Relaxed point defects in TaCsW6S14 (P-6)

Each is one defect in a periodic cell, named by the atoms that it adds and removes. Nearby atoms may have rearranged, and its site needn't be the most stable one. Unless it was free, the lattice is the bulk crystal's, which may come from another functional.

Ta in place of one Cs atom (Cs2S42Ta4W18, charge -1, atomic moments summing to 1.8 μB), loosely relaxed in r2SCAN+rVV10:
66
Lattice="8.4508 0 -8.9904 -4.2254 7.3186 -8.9904 4.2254 7.3186 8.9904" pbc="T T T"
Ta 4.187 7.277 -12.107
S 5.517 5.855 -10.681
S 2.318 6.995 -10.706
S 4.809 9.099 -10.708
S 6.042 2.763 -10.568
S 7.257 11.144 -10.565
S -0.618 8.04 -10.548
Ta 4.227 7.312 -9.067
W 7.831 3.153 -9.002
W 4.815 4.166 -9.04
W 1.822 5.202 -9.037
W -1.187 6.28 -9.005
W 7.271 6.31 -9.012
W 1.2 8.417 -9.003
W 6.663 9.385 -9.02
W 3.562 10.454 -9.013
W 6.026 12.517 -9.007
S 6.022 2.787 -7.463
S 3.03 3.841 -7.472
S 0.016 4.887 -7.464
S 5.448 5.904 -7.487
S 2.394 6.962 -7.493
S 4.829 9.077 -7.49
S 7.244 11.141 -7.461
S 4.225 12.187 -7.454
S 9.05 1.777 -7.422
S 8.44 4.885 -7.446
S -2.99 5.902 -7.43
S -0.608 8.02 -7.445
S 7.845 8.028 -7.448
S 1.802 10.109 -7.431
S 6.6 14.268 -7.435
Cs 4.215 7.317 -4.52
S 0.614 1.786 -1.566
S 6.018 2.791 -1.598
S 3.019 3.836 -1.558
S 0.012 4.882 -1.561
S 8.438 4.871 -1.57
S 5.459 5.895 -1.573
S 10.824 6.949 -1.575
S 2.373 6.958 -1.571
S -0.599 8.024 -1.604
S 7.843 8.012 -1.576
S 4.835 9.101 -1.581
S 1.806 10.107 -1.576
S 7.249 11.143 -1.611
S 4.218 12.199 -1.583
S 1.237 13.218 -1.574
W 2.415 2.107 0.004
W 4.827 4.167 -0.009
W 1.805 5.212 -0.002
W 7.261 6.275 -0.013
Ta 4.224 7.323 -0.011
Ta 12.672 7.318 -0.002
W 1.191 8.379 -0.019
W 9.644 8.36 -0.016
W 6.655 9.419 -0.028
W 3.607 10.475 -0.02
W 0.609 11.491 -0.012
S 7.841 8.023 1.538
S 4.846 9.113 1.542
S 1.81 10.106 1.541
S 3.024 3.838 1.558
S 5.464 5.897 1.55
S 2.369 6.969 1.551
Cs 4.229 7.323 4.485

Ta in place of one Cs atom (Cs2S42Ta4W18, charge -3, atomic moments summing to 0.4 μB), loosely relaxed in r2SCAN+rVV10:
66
Lattice="8.4508 0 -8.9904 -4.2254 7.3186 -8.9904 4.2254 7.3186 8.9904" pbc="T T T"
Ta 4.223 7.319 -17.971
Ta 4.225 7.315 -12.068
S 5.514 5.83 -10.903
S 2.295 6.94 -10.904
S 4.859 9.174 -10.88
S 6.015 2.779 -10.537
S -0.603 8.038 -10.539
S 7.26 11.138 -10.539
Ta 4.227 7.315 -9.212
W 7.824 3.157 -8.99
W 4.754 4.161 -8.996
W 1.862 5.157 -8.997
W -1.181 6.285 -8.994
W 7.274 6.352 -8.992
W 1.219 8.437 -8.997
W 6.685 9.352 -9.001
W 3.533 10.438 -8.997
W 6.027 12.519 -8.993
S 5.413 5.944 -7.54
S 2.442 6.972 -7.547
S 4.813 9.032 -7.541
S 9.051 1.78 -7.415
S 6.027 2.793 -7.442
S 3.022 3.811 -7.422
S 0.018 4.895 -7.444
S 8.426 4.886 -7.439
S -2.984 5.909 -7.418
S -0.594 8.019 -7.442
S 7.858 8.031 -7.422
S 1.787 10.111 -7.421
S 7.239 11.137 -7.45
S 4.224 12.17 -7.444
S 6.606 14.266 -7.414
Cs 4.217 7.318 -4.535
S 0.608 1.788 -1.559
S 6.016 2.789 -1.613
S 5.46 5.899 -1.565
S 2.37 6.96 -1.562
S 10.822 6.953 -1.562
S -0.602 8.021 -1.618
S 7.845 8.01 -1.553
S 4.833 9.1 -1.566
S 1.811 10.113 -1.561
S 7.248 11.137 -1.614
S 4.242 12.195 -1.552
S 1.24 13.218 -1.563
S 3.012 3.839 -1.55
S -0.006 4.898 -1.543
S 8.433 4.864 -1.545
W 2.416 2.104 0.01
W 4.825 4.17 -0.004
W 1.797 5.216 0.01
W 7.257 6.273 0.007
Ta 4.22 7.321 0.001
W 1.187 8.382 -0.009
W 9.646 8.36 0.009
W 6.654 9.416 -0.008
W 3.609 10.475 0.002
W 0.614 11.495 0.007
S 3.019 3.837 1.562
S 5.457 5.894 1.565
S 2.365 6.969 1.563
S 7.842 8.016 1.559
S 4.84 9.106 1.561
S 1.81 10.106 1.559
Cs 4.222 7.327 4.502

Ta in place of one S atom (Cs3S41Ta4W18, charge +3), loosely relaxed in r2SCAN+rVV10:
66
Lattice="8.4508 0 -8.9904 -4.2254 7.3186 -8.9904 4.2254 7.3186 8.9904" pbc="T T T"
Cs 4.132 7.153 -13.429
S 5.94 2.771 -10.621
S 5.487 5.907 -10.51
S 2.359 6.974 -10.482
S -0.602 8.016 -10.499
S 4.84 9.099 -10.477
S 7.249 11.179 -10.505
W 7.795 3.178 -9.152
Ta 8.427 0.048 -8.954
W 4.826 4.176 -8.997
W 7.392 6.126 -9.018
W 6.675 9.462 -8.953
W 1.79 5.217 -8.936
W -1.202 6.294 -8.93
Ta 4.213 7.289 -8.937
W 1.18 8.398 -8.931
W 3.599 10.481 -8.939
W 6.01 12.529 -8.944
S 6.068 2.826 -7.478
S 9.036 1.96 -7.375
S 3.035 3.841 -7.41
S -0.014 4.892 -7.376
S 5.569 5.835 -7.425
S -3.014 5.929 -7.394
S 2.367 6.966 -7.373
S 7.844 7.93 -7.44
S -0.634 8.053 -7.387
S 4.858 9.104 -7.407
S 1.784 10.131 -7.389
S 7.249 11.167 -7.377
S 4.209 12.212 -7.385
S 6.572 14.308 -7.408
Ta 8.91 4.511 -7.211
Cs 4.308 7.349 -4.492
S 0.013 4.862 -1.763
S 0.651 1.762 -1.591
S 3.089 3.763 -1.63
S 2.397 7.075 -1.635
S 6.04 2.787 -1.511
S 8.441 4.879 -1.514
S 5.471 5.896 -1.543
S 10.821 6.955 -1.523
S -0.649 7.994 -1.531
S 7.819 8.024 -1.531
S 4.822 9.124 -1.518
S 1.797 10.136 -1.518
S 7.21 11.171 -1.526
S 4.21 12.224 -1.502
S 1.216 13.238 -1.492
W 1.831 5.229 -0.224
W 2.421 2.12 0.002
W 4.819 4.184 0.012
W 7.257 6.287 0.035
Ta 4.216 7.302 0.009
W 1.142 8.366 -0.01
W 9.631 8.392 0.002
W 6.637 9.427 0.031
W 3.596 10.501 0.044
W 0.598 11.487 0.052
S 2.271 6.885 1.513
S 2.939 3.877 1.569
S 5.449 5.902 1.585
S 7.843 8.041 1.582
S 4.817 9.096 1.579
S 1.792 10.075 1.581
Cs 4.256 7.339 4.5

Ta in place of one S atom (Cs3S41Ta4W18, charge -1), relaxed in r2SCAN+rVV10:
66
Lattice="8.4508 0 -8.9904 -4.2254 7.3186 -8.9904 4.2254 7.3186 8.9904" pbc="T T T"
Cs 4.212 7.42 -13.489
S 5.34 5.832 -10.669
S 2.344 6.912 -10.566
S 6.051 2.788 -10.519
S -0.597 7.942 -10.546
S 4.85 9.113 -10.544
S 7.242 11.185 -10.489
W 7.11 6.396 -9.138
W 7.837 3.278 -8.961
W 4.797 4.151 -8.998
W 1.784 5.173 -8.978
W -1.19 6.245 -8.952
Ta 4.197 7.287 -9.017
W 1.202 8.326 -8.996
W 6.639 9.43 -8.954
W 3.627 10.461 -8.976
Ta 8.46 0.052 -8.928
W 6.029 12.547 -8.933
S 5.44 5.876 -7.455
S 9.106 1.915 -7.411
S 6.062 2.866 -7.396
S 3.012 3.816 -7.418
S -0.001 4.846 -7.396
Ta 8.66 5.48 -7.357
S -2.99 5.914 -7.373
S 2.372 6.926 -7.43
S -0.582 7.984 -7.42
S 7.799 7.964 -7.398
S 4.811 9.07 -7.418
S 1.826 10.06 -7.439
S 7.232 11.158 -7.374
S 4.218 12.189 -7.395
S 6.602 14.313 -7.374
Cs 4.129 7.255 -4.471
S 3.151 3.671 -1.702
S 6.085 2.738 -1.56
S 0.022 4.95 -1.561
S -0.61 8.132 -1.589
S 0.618 1.832 -1.511
S 8.472 4.892 -1.522
S 5.478 5.893 -1.55
S 2.329 6.962 -1.529
S 10.839 6.987 -1.496
S 7.856 8.019 -1.511
S 4.811 9.059 -1.518
S 1.789 10.108 -1.506
S 7.209 11.101 -1.545
S 4.195 12.148 -1.524
S 1.209 13.221 -1.496
W 1.989 5.017 -0.094
W 2.507 2.071 -0.01
W 4.861 4.109 -0.022
W 7.268 6.27 0.034
Ta 4.197 7.265 0.024
W 1.135 8.406 0.044
W 9.649 8.401 0.049
W 6.631 9.391 0.036
W 3.585 10.438 0.051
W 0.596 11.487 0.068
S 3.103 3.746 1.573
S 5.459 5.845 1.573
S 2.269 6.849 1.585
S 7.839 8.019 1.599
S 4.813 9.05 1.596
S 1.794 10.091 1.628
Cs 4.337 7.373 4.559

Ta in place of one S atom (Cs3S41Ta4W18, charge -3), loosely relaxed in r2SCAN+rVV10:
66
Lattice="8.4508 0 -8.9904 -4.2254 7.3186 -8.9904 4.2254 7.3186 8.9904" pbc="T T T"
Cs 4.305 7.304 -13.472
S -0.603 8.053 -10.658
S 2.393 6.869 -10.612
S 6.031 2.773 -10.516
S 5.466 5.884 -10.516
S 4.847 9.102 -10.531
S 7.269 11.157 -10.508
W 1.219 8.377 -9.137
W 7.855 3.138 -8.982
W 4.833 4.152 -8.957
W 1.806 5.162 -8.99
W 7.26 6.269 -8.956
W -1.128 6.386 -9.016
Ta 4.188 7.305 -8.981
W 6.658 9.421 -8.956
W 3.585 10.515 -9.019
W 6.033 12.525 -8.959
S 2.259 6.957 -7.452
S 9.129 1.728 -7.447
S 6.056 2.765 -7.405
S 3.03 3.819 -7.391
S 8.472 4.856 -7.409
S -0.003 4.986 -7.416
S 5.447 5.895 -7.399
S -2.907 5.977 -7.432
S 7.823 8.015 -7.387
S 4.794 9.112 -7.429
S 7.265 11.165 -7.395
S 4.214 12.175 -7.395
S 6.611 14.273 -7.4
S 1.642 9.945 -7.344
Ta -0.387 8.499 -7.064
Cs 4.123 7.271 -4.477
S 0.551 1.758 -1.622
S 6.051 2.844 -1.618
S 3.03 3.897 -1.596
S -0.007 4.889 -1.552
S 10.804 6.944 -1.553
S 8.477 4.893 -1.541
S 5.463 5.886 -1.512
S 2.353 6.979 -1.52
S -0.607 8.02 -1.512
S 7.835 8.017 -1.533
S 4.825 9.086 -1.507
S 1.815 10.093 -1.501
S 7.271 11.107 -1.545
S 4.219 12.193 -1.543
S 1.259 13.207 -1.548
W 2.41 2.112 -0.116
W 4.799 4.077 0.028
W 1.808 5.215 -0.015
W 7.296 6.275 0.033
W 9.63 8.359 0.029
W 6.66 9.404 0.043
W 3.614 10.492 0.042
W 0.628 11.497 0.039
Ta -0.005 14.626 -0.012
Ta 4.207 7.292 0.055
W 1.185 8.367 0.055
S 5.468 5.835 1.592
S 2.364 6.914 1.612
S 7.846 8.011 1.608
S 4.834 9.101 1.607
S 1.822 10.113 1.613
S 3.07 3.587 1.677
Cs 4.253 7.243 4.508

Ta in place of one S atom (Cs3S41Ta4W18, charge -2, atomic moments summing to 0.5 μB), loosely relaxed in r2SCAN+rVV10:
66
Lattice="8.4508 0 -8.9904 -4.2254 7.3186 -8.9904 4.2254 7.3186 8.9904" pbc="T T T"
Cs 4.22 7.479 -13.493
S 5.317 5.832 -10.678
S 2.334 6.908 -10.572
S 6.051 2.795 -10.518
S -0.599 7.938 -10.547
S 4.849 9.114 -10.549
S 7.241 11.186 -10.494
W 7.047 6.43 -9.123
W 7.837 3.259 -8.96
W 4.791 4.157 -8.996
W 1.779 5.174 -8.976
W -1.194 6.24 -8.953
Ta 4.18 7.29 -9.021
W 1.201 8.322 -8.998
W 6.644 9.429 -8.963
W 3.631 10.462 -8.979
Ta 8.464 0.053 -8.934
W 6.029 12.549 -8.933
S 9.112 1.911 -7.415
S 6.066 2.873 -7.393
S 3.009 3.818 -7.414
S -0.005 4.843 -7.394
Ta 8.653 5.486 -7.403
S -2.994 5.912 -7.374
S 5.41 5.886 -7.445
S 2.364 6.928 -7.426
S -0.584 7.982 -7.421
S 7.802 7.977 -7.391
S 4.814 9.072 -7.423
S 1.834 10.054 -7.442
S 7.232 11.154 -7.377
S 4.222 12.187 -7.395
S 6.606 14.315 -7.375
Cs 4.193 7.231 -4.468
S 3.162 3.654 -1.723
S 6.093 2.728 -1.569
S -0.606 8.126 -1.595
S 0.624 1.831 -1.522
S 8.474 4.895 -1.523
S 0.036 4.983 -1.477
S 5.485 5.891 -1.547
S 2.348 6.97 -1.538
S 10.837 6.992 -1.492
S 7.856 8.022 -1.506
S 4.814 9.055 -1.512
S 1.79 10.109 -1.511
S 7.205 11.1 -1.539
S 4.192 12.142 -1.521
S 1.209 13.22 -1.502
W 2.073 5.019 -0.095
W 2.514 2.071 -0.014
W 4.87 4.091 -0.031
W 7.273 6.268 0.037
Ta 4.196 7.263 0.03
W 1.146 8.413 0.045
W 6.632 9.39 0.043
W 9.649 8.408 0.052
W 3.581 10.434 0.055
W 0.596 11.486 0.065
S 3.129 3.74 1.585
S 5.464 5.838 1.575
S 2.277 6.848 1.582
S 7.843 8.019 1.603
S 4.814 9.045 1.605
S 1.793 10.095 1.636
Cs 4.195 7.319 4.542

W in place of one Cs atom (Cs2S42Ta3W19, charge +1, atomic moments summing to 1.7 μB), loosely relaxed in r2SCAN+rVV10:
66
Lattice="8.4508 0 -8.9904 -4.2254 7.3186 -8.9904 4.2254 7.3186 8.9904" pbc="T T T"
W 4.212 7.28 -11.913
S 5.538 5.857 -10.654
S 4.826 9.103 -10.654
S 6.042 2.756 -10.576
S 2.306 6.994 -10.648
S -0.63 8.041 -10.555
S 7.261 11.153 -10.574
W 4.815 4.159 -9.051
W 1.812 5.197 -9.054
W 7.828 3.157 -9.006
W -1.188 6.28 -9.01
W 7.282 6.305 -9.017
Ta 4.224 7.308 -8.991
W 1.19 8.413 -9.014
W 6.667 9.391 -9.038
W 3.57 10.462 -9.03
W 6.023 12.517 -9.018
S 6.015 2.784 -7.471
S 3.026 3.839 -7.481
S 0.017 4.884 -7.471
S 5.462 5.886 -7.475
S 2.369 6.955 -7.479
S -0.611 8.025 -7.452
S 7.846 8.032 -7.454
S 4.836 9.094 -7.48
S 7.244 11.142 -7.471
S 4.222 12.186 -7.464
S 9.046 1.78 -7.429
S 8.444 4.885 -7.448
S -2.99 5.901 -7.438
S 1.805 10.11 -7.443
S 6.598 14.267 -7.442
Cs 4.214 7.307 -4.514
S 0.61 1.79 -1.57
S 6.009 2.8 -1.594
S 3.015 3.837 -1.565
S 0.018 4.878 -1.571
S 8.44 4.878 -1.586
S 5.458 5.895 -1.58
S 10.824 6.95 -1.581
S 2.375 6.956 -1.576
S -0.588 8.021 -1.6
S 7.844 8.009 -1.586
S 4.833 9.101 -1.589
S 1.809 10.106 -1.581
S 7.246 11.138 -1.616
S 4.207 12.196 -1.593
S 1.237 13.218 -1.578
W 2.412 2.111 -0.002
W 4.823 4.171 -0.017
W 1.805 5.212 -0.009
W 7.26 6.274 -0.024
Ta 4.225 7.323 -0.018
W 1.194 8.378 -0.026
W 9.64 8.358 -0.024
W 6.655 9.418 -0.041
W 3.609 10.475 -0.029
W 0.61 11.489 -0.02
S 5.466 5.898 1.543
S 2.371 6.969 1.544
S 7.838 8.021 1.528
S 4.848 9.114 1.532
S 1.814 10.106 1.533
S 3.022 3.84 1.553
Cs 4.224 7.327 4.477
Ta 4.221 7.319 8.98

W in place of one Cs atom (Cs2S42Ta3W19, charge +3, atomic moments summing to 1.8 μB), loosely relaxed in r2SCAN+rVV10:
66
Lattice="8.4508 0 -8.9904 -4.2254 7.3186 -8.9904 4.2254 7.3186 8.9904" pbc="T T T"
W 4.227 7.322 -11.867
S 6.036 2.745 -10.571
S 5.483 5.86 -10.612
S 2.337 6.953 -10.61
S -0.642 8.035 -10.571
S 4.846 9.149 -10.614
S 7.277 11.174 -10.569
W 7.827 3.159 -9.011
W 4.807 4.141 -9.041
W 1.811 5.179 -9.042
W -1.181 6.277 -9.011
W 7.28 6.299 -9.044
Ta 4.224 7.322 -8.972
W 1.182 8.408 -9.043
W 6.679 9.407 -9.045
W 3.57 10.482 -9.041
W 6.023 12.521 -9.011
S 6.018 2.776 -7.467
S 3.022 3.828 -7.462
S 0.013 4.877 -7.467
S 8.442 4.892 -7.467
S 5.472 5.878 -7.484
S 2.351 6.959 -7.486
S -0.606 8.037 -7.469
S 7.846 8.022 -7.465
S 4.843 9.122 -7.484
S 1.8 10.106 -7.459
S 7.257 11.141 -7.472
S 4.214 12.187 -7.464
S 9.052 1.786 -7.435
S -2.982 5.905 -7.435
S 6.6 14.266 -7.435
Cs 4.212 7.317 -4.509
S 0.605 1.787 -1.572
S 6.004 2.811 -1.611
S 3.013 3.837 -1.583
S 0.018 4.867 -1.591
S 8.447 4.902 -1.59
S 5.46 5.899 -1.586
S 2.377 6.954 -1.585
S 10.824 6.951 -1.573
S -0.578 8.026 -1.611
S 7.843 8.008 -1.58
S 4.833 9.096 -1.583
S 1.814 10.106 -1.58
S 7.238 11.117 -1.607
S 4.206 12.186 -1.587
S 1.244 13.221 -1.573
W 2.414 2.118 -0.015
W 4.819 4.172 -0.03
W 1.804 5.209 -0.026
W 7.255 6.277 -0.024
Ta 4.222 7.316 -0.021
W 1.194 8.374 -0.033
W 9.634 8.351 -0.015
W 6.65 9.412 -0.03
W 3.609 10.467 -0.025
W 0.624 11.492 -0.017
S 3.021 3.843 1.54
S 5.461 5.889 1.54
S 2.365 6.959 1.535
S 7.834 8.014 1.538
S 4.841 9.102 1.536
S 1.814 10.096 1.532
Cs 4.22 7.32 4.472
Ta 4.222 7.319 8.984

W in place of one Cs atom (Cs2S42Ta3W19, charge -1, atomic moments summing to 1.6 μB), loosely relaxed in r2SCAN+rVV10:
66
Lattice="8.4508 0 -8.9904 -4.2254 7.3186 -8.9904 4.2254 7.3186 8.9904" pbc="T T T"
Ta 4.209 7.315 -17.888
W 4.327 7.327 -15.176
S 6.013 2.785 -10.555
S 5.436 5.903 -10.58
S 2.36 6.967 -10.561
S 4.82 9.102 -10.569
S -0.627 8.018 -10.508
S 7.235 11.156 -10.546
W 7.781 3.161 -8.992
W 4.817 4.175 -8.999
W 1.794 5.214 -8.994
W 7.242 6.282 -9.018
Ta 4.212 7.322 -9.005
W 1.184 8.369 -8.973
W 6.634 9.419 -8.999
W 3.601 10.472 -8.991
W 6.034 12.515 -8.967
W -1.188 6.292 -8.941
S 7.825 8.016 -7.452
S 6.009 2.795 -7.417
S 3.018 3.84 -7.439
S 0.015 4.868 -7.418
S 8.417 4.9 -7.448
S 5.453 5.902 -7.443
S 2.372 6.955 -7.426
S -0.602 8.021 -7.382
S 4.828 9.1 -7.434
S 1.807 10.103 -7.423
S 7.235 11.135 -7.412
S 4.215 12.193 -7.423
S 6.562 14.277 -7.295
S 9.06 1.962 -7.216
S -2.906 5.717 -7.218
Cs 4.223 7.32 -4.494
S -0.009 4.872 -1.568
S 5.459 5.89 -1.554
S 2.363 6.942 -1.566
S -0.626 8.028 -1.575
S 4.827 9.109 -1.558
S 1.8 10.101 -1.559
S 7.235 11.156 -1.56
S 0.603 1.753 -1.485
S 6.022 2.776 -1.547
S 3.01 3.808 -1.532
S 8.451 4.888 -1.546
S 10.841 6.966 -1.507
S 7.837 8.02 -1.548
S 4.197 12.213 -1.539
S 1.215 13.237 -1.486
W 4.825 4.165 0.011
W 1.787 5.198 0.004
W 7.26 6.28 0.009
Ta 4.214 7.317 -0.001
W 1.176 8.36 -0.015
W 9.64 8.399 0.012
W 6.642 9.423 0.001
W 3.593 10.474 0.008
W 0.568 11.462 0.009
W 2.432 2.081 0.052
S 3.03 3.849 1.576
S 5.456 5.9 1.565
S 2.356 6.954 1.557
S 7.833 8.03 1.561
S 4.828 9.101 1.563
S 1.791 10.067 1.551
Cs 4.213 7.312 4.518

W in place of one Cs atom (Cs2S42Ta3W19, charge -3, atomic moments summing to 1.4 μB), loosely relaxed in r2SCAN+rVV10:
66
Lattice="8.4508 0 -8.9904 -4.2254 7.3186 -8.9904 4.2254 7.3186 8.9904" pbc="T T T"
W 4.201 7.347 -11.868
S 5.51 5.846 -10.789
S 2.28 6.942 -10.8
S 4.866 9.19 -10.806
S 6.03 2.779 -10.558
S -0.616 8.028 -10.559
S 7.26 11.146 -10.553
Ta 4.208 7.341 -9.106
W 7.831 3.151 -8.998
W 4.8 4.157 -9.007
W 1.828 5.189 -9.01
W -1.19 6.281 -9.002
W 7.276 6.306 -9.005
W 1.204 8.39 -9.021
W 6.662 9.38 -9.01
W 3.58 10.444 -9.019
W 6.027 12.528 -9.005
S 5.436 5.923 -7.51
S 2.403 6.963 -7.495
S -0.602 8.017 -7.451
S 4.829 9.071 -7.488
S 1.805 10.095 -7.451
S 7.237 11.148 -7.456
S 4.227 12.183 -7.457
S 9.057 1.775 -7.427
S 6.036 2.784 -7.447
S 3.023 3.825 -7.447
S 0.004 4.889 -7.449
S 8.443 4.875 -7.443
S -2.993 5.908 -7.427
S 7.846 8.026 -7.445
S 6.605 14.273 -7.428
Cs 4.223 7.308 -4.537
S 0.609 1.785 -1.574
S 6.031 2.775 -1.61
S 3.022 3.831 -1.566
S 0.002 4.884 -1.562
S 8.439 4.878 -1.564
S 5.462 5.896 -1.576
S 2.367 6.957 -1.573
S 10.822 6.957 -1.579
S -0.616 8.014 -1.607
S 7.845 8.021 -1.568
S 4.833 9.103 -1.577
S 1.803 10.108 -1.573
S 7.255 11.153 -1.603
S 4.228 12.192 -1.567
S 1.237 13.215 -1.574
W 2.417 2.098 -0.004
W 4.832 4.161 -0.02
W 1.803 5.205 -0.005
W 7.26 6.282 -0.008
Ta 4.221 7.319 -0.012
Ta 12.672 7.32 -0.006
W 1.183 8.381 -0.02
W 9.65 8.366 -0.007
W 6.652 9.423 -0.021
W 3.602 10.473 -0.009
W 0.609 11.494 -0.004
S 3.03 3.83 1.547
S 5.461 5.89 1.549
S 2.365 6.965 1.548
S 7.843 8.026 1.544
S 4.84 9.106 1.548
S 1.804 10.102 1.549
Cs 4.223 7.314 4.486

W in place of one Cs atom (Cs2S42Ta3W19, charge +2, atomic moments summing to 2.6 μB), relaxed in r2SCAN+rVV10:
66
Lattice="8.4508 0 -8.9904 -4.2254 7.3186 -8.9904 4.2254 7.3186 8.9904" pbc="T T T"
W 4.231 7.317 -11.889
S 5.513 5.828 -10.677
S 2.301 6.949 -10.665
S 4.859 9.175 -10.667
S 6.033 2.749 -10.568
S -0.638 8.036 -10.567
S 7.273 11.169 -10.569
W 7.824 3.16 -9.008
W 4.8 4.154 -9.043
W 1.82 5.183 -9.044
W -1.181 6.28 -9.008
W 7.273 6.304 -9.045
Ta 4.222 7.32 -8.993
W 1.194 8.407 -9.044
W 6.675 9.397 -9.045
W 3.571 10.47 -9.042
W 6.023 12.518 -9.009
S 6.013 2.788 -7.464
S 3.023 3.831 -7.462
S 0.021 4.884 -7.463
S 8.432 4.897 -7.462
S 5.458 5.895 -7.491
S 2.372 6.962 -7.491
S -0.595 8.034 -7.466
S 7.843 8.022 -7.464
S 4.837 9.1 -7.491
S 1.802 10.102 -7.459
S 7.25 11.133 -7.468
S 4.215 12.176 -7.461
S 9.05 1.787 -7.43
S -2.982 5.903 -7.432
S 6.6 14.265 -7.431
Cs 4.219 7.315 -4.511
S 0.604 1.787 -1.568
S 6.002 2.813 -1.608
S 3.01 3.839 -1.574
S 0.016 4.871 -1.586
S 8.443 4.898 -1.585
S 5.458 5.9 -1.577
S 2.378 6.957 -1.577
S 10.823 6.951 -1.568
S -0.574 8.027 -1.609
S 7.843 8.007 -1.573
S 4.833 9.096 -1.577
S 1.816 10.109 -1.575
S 7.237 11.115 -1.606
S 4.209 12.188 -1.585
S 1.242 13.22 -1.57
W 2.414 2.112 -0.01
W 4.818 4.172 -0.023
W 1.8 5.212 -0.018
W 7.257 6.274 -0.017
Ta 4.223 7.319 -0.012
W 1.198 8.377 -0.027
W 9.637 8.356 -0.01
W 6.651 9.408 -0.024
W 3.61 10.471 -0.019
W 0.618 11.49 -0.013
S 3.017 3.842 1.545
S 5.461 5.889 1.547
S 2.363 6.962 1.543
S 7.837 8.013 1.544
S 4.842 9.106 1.545
S 1.814 10.101 1.54
Cs 4.217 7.322 4.481
Ta 4.223 7.319 8.989

W in place of one Cs atom (Cs2S42Ta3W19, charge -2, atomic moments summing to 2.3 μB), loosely relaxed in r2SCAN+rVV10:
66
Lattice="8.4508 0 -8.9904 -4.2254 7.3186 -8.9904 4.2254 7.3186 8.9904" pbc="T T T"
W 4.171 7.173 -11.832
S 5.621 5.812 -10.764
S 2.184 6.992 -10.778
S 4.833 9.091 -10.717
S 6.055 2.764 -10.575
S 7.249 11.144 -10.562
S -0.642 8.043 -10.55
W 4.841 4.184 -9.061
W 1.802 5.227 -9.067
Ta 4.217 7.284 -9.081
W 7.838 3.152 -8.996
W -1.2 6.282 -9.006
W 7.292 6.297 -8.999
W 1.171 8.404 -9.008
W 6.661 9.389 -9.016
W 3.581 10.457 -9.019
W 6.025 12.526 -9.007
S 6.019 2.797 -7.469
S 3.036 3.864 -7.502
S 0.019 4.892 -7.47
S 5.455 5.906 -7.489
S 2.384 6.965 -7.501
S 4.824 9.066 -7.498
S 7.236 11.145 -7.458
S 4.223 12.188 -7.459
S 9.047 1.773 -7.415
S 8.451 4.875 -7.43
S -2.997 5.9 -7.429
S -0.617 8.015 -7.437
S 7.847 8.031 -7.443
S 1.807 10.104 -7.447
S 6.597 14.275 -7.432
Cs 4.203 7.314 -4.535
S 0.615 1.787 -1.563
S 6.018 2.791 -1.59
S 3.021 3.837 -1.551
S 0.031 4.88 -1.551
S 8.445 4.87 -1.575
S 5.46 5.899 -1.575
S 2.376 6.958 -1.563
S 10.827 6.952 -1.58
S -0.599 8.019 -1.591
S 7.847 8.02 -1.584
S 4.835 9.108 -1.588
S 1.799 10.104 -1.574
S 7.258 11.165 -1.631
S 4.195 12.197 -1.593
S 1.227 13.215 -1.574
W 2.411 2.107 0.013
W 4.828 4.172 -0.008
W 1.814 5.211 0.011
W 7.267 6.281 -0.019
Ta 4.231 7.33 -0.011
Ta 12.67 7.319 -0.002
W 1.193 8.38 -0.013
W 9.648 8.366 -0.02
W 6.66 9.434 -0.044
W 3.602 10.479 -0.023
W 0.601 11.491 -0.009
S 5.472 5.903 1.549
S 7.841 8.037 1.527
S 4.857 9.125 1.535
S 1.81 10.11 1.545
S 3.034 3.837 1.567
S 2.38 6.975 1.559
Cs 4.239 7.343 4.484

W in place of one Cs atom (Cs2S42Ta3W19, charge -4, atomic moments summing to 2.1 μB), relaxed in r2SCAN+rVV10:
66
Lattice="8.4508 0 -8.9904 -4.2254 7.3186 -8.9904 4.2254 7.3186 8.9904" pbc="T T T"
W 4.222 7.31 -11.946
S 5.503 5.848 -10.817
S 2.312 6.941 -10.815
S 4.85 9.15 -10.807
S 6.028 2.782 -10.557
S -0.607 8.029 -10.557
S 7.253 11.146 -10.555
Ta 4.228 7.314 -9.108
W 7.832 3.15 -9
W 4.799 4.176 -9.01
W 1.835 5.194 -9.014
W -1.19 6.283 -9.004
W 7.251 6.31 -9.006
W 1.209 8.392 -9.009
W 6.651 9.378 -9.014
W 3.578 10.441 -9.008
W 6.029 12.531 -9.001
S 6.035 2.79 -7.451
S 0.008 4.89 -7.452
S 5.434 5.92 -7.485
S 2.41 6.964 -7.494
S 4.823 9.061 -7.488
S 7.237 11.144 -7.457
S 4.226 12.183 -7.451
S 9.056 1.774 -7.425
S 3.028 3.828 -7.443
S 8.435 4.877 -7.446
S -2.991 5.907 -7.429
S -0.602 8.016 -7.449
S 7.841 8.023 -7.442
S 1.799 10.097 -7.442
S 6.608 14.275 -7.425
Cs 4.213 7.321 -4.53
S 0.611 1.785 -1.576
S 6.031 2.775 -1.604
S 3.023 3.835 -1.561
S -0.001 4.889 -1.557
S 8.441 4.87 -1.56
S 5.462 5.898 -1.574
S 2.365 6.961 -1.569
S 10.823 6.957 -1.579
S -0.62 8.016 -1.611
S 7.844 8.022 -1.566
S 4.835 9.104 -1.577
S 1.801 10.107 -1.575
S 7.255 11.156 -1.609
S 4.229 12.193 -1.571
S 1.238 13.216 -1.578
W 2.417 2.099 -0.003
W 4.832 4.168 -0.012
W 1.803 5.21 -0.001
W 7.26 6.282 -0.005
Ta 4.221 7.323 -0.009
W 1.182 8.384 -0.015
W 9.65 8.365 -0.006
W 6.653 9.425 -0.016
W 3.6 10.473 -0.01
W 0.609 11.496 -0.006
S 7.844 8.028 1.547
S 3.028 3.831 1.551
S 5.46 5.895 1.555
S 2.364 6.968 1.554
S 4.841 9.11 1.551
S 1.803 10.105 1.552
Cs 4.225 7.32 4.488
Ta 4.223 7.319 8.985
